Relaxed structures: In0.125Ga0.875As/Al0.0625Ga0.9375As0.8125P0.1875 on GaAs(001)

Each layer is strained to the substrate's lattice, and an alloy is one quasirandom cell.

A superlattice of the two layers (Al2As44Ga42In4P4), relaxed in r2SCAN:
96
Lattice="7.9917 0 0 0 7.9917 0 0 0 33.9899" pbc="T T T"
Ga 0.026 4.023 0.731
Ga 3.971 4.024 0.736
In 0.013 7.978 0.723
Ga 3.982 7.968 0.722
As 5.996 4.096 2.097
As 1.998 4.003 2.199
As 5.898 7.894 2.186
As 2.088 0.002 2.262
Ga 2.017 2.014 3.65
In 5.981 2.022 3.633
Ga 5.978 5.974 3.645
Ga 2.012 5.986 3.65
As 0.088 1.998 5.133
As 3.996 5.98 5.081
As 7.99 5.995 5.058
As 3.911 2.007 5.159
Ga 0.016 4.011 6.51
Ga 3.983 4.01 6.514
Ga 0.014 7.977 6.511
Ga 3.982 7.975 6.516
As 5.994 0.001 7.921
As 2.011 4.01 7.922
As 5.982 3.997 7.902
As 1.998 7.98 7.941
Ga 2.014 2.012 9.33
Ga 5.978 2.01 9.332
Ga 2.012 5.983 9.328
Ga 5.977 5.983 9.329
As 0.003 2.083 10.705
As 0.012 5.914 10.684
As 3.994 1.993 10.786
As 3.979 5.998 10.763
Ga 0.022 4.013 12.183
Ga 3.984 4.009 12.187
In 0.031 7.982 12.215
Ga 3.972 7.976 12.208
As 2.004 3.994 13.642
As 5.999 4.08 13.557
As 5.9 7.896 13.657
As 2.097 0.005 13.769
Ga 2.026 2.038 15.13
In 5.982 2.019 15.11
Ga 2.019 5.956 15.117
Ga 5.977 5.963 15.099
As 4.004 5.955 16.549
As 7.986 5.98 16.509
As 0.093 2.006 16.607
As 3.918 2.025 16.646
Al 0.022 7.966 17.946
Ga 4.027 4.014 18.031
Ga 7.967 4.015 17.986
Ga 3.976 7.964 17.958
P 6.004 4 19.347
As 5.997 7.985 19.329
As 1.992 4.02 19.386
As 1.995 7.961 19.39
Ga 5.996 2.038 20.7
Ga 5.993 5.95 20.714
Ga 1.997 2.006 20.76
Ga 2.001 5.981 20.815
As 4.015 2.013 22.139
As 7.973 2.011 22.139
As 4.024 5.976 22.177
As 7.965 5.979 22.16
Ga 4.009 0.013 23.544
Ga 7.978 0.003 23.528
Ga 4.046 3.98 23.592
Ga 7.942 3.991 23.575
As 1.986 0.009 24.937
As 6.004 0.01 24.944
As 1.989 3.985 24.938
P 6.003 3.983 24.945
Ga 6.039 2.041 26.317
Ga 5.999 5.947 26.281
Ga 1.989 5.986 26.329
Ga 1.946 2.006 26.366
As 4.011 2.003 27.691
P 7.968 2.013 27.71
As 4.011 5.988 27.699
As 7.971 5.982 27.721
Ga 4.011 0.007 29.092
Al 7.97 0.052 29.057
Ga 7.942 3.947 29.1
Ga 4.044 3.989 29.097
As 2.011 3.978 30.442
As 1.987 0.023 30.462
As 5.999 0.013 30.505
P 5.977 3.984 30.464
Ga 5.98 5.93 31.835
Ga 2.004 5.981 31.821
Ga 2.018 2.017 31.888
Ga 5.968 2.063 31.865
As 7.986 2.101 33.239
As 0.012 5.901 33.193
As 3.997 2.009 33.33
As 3.974 5.986 33.263
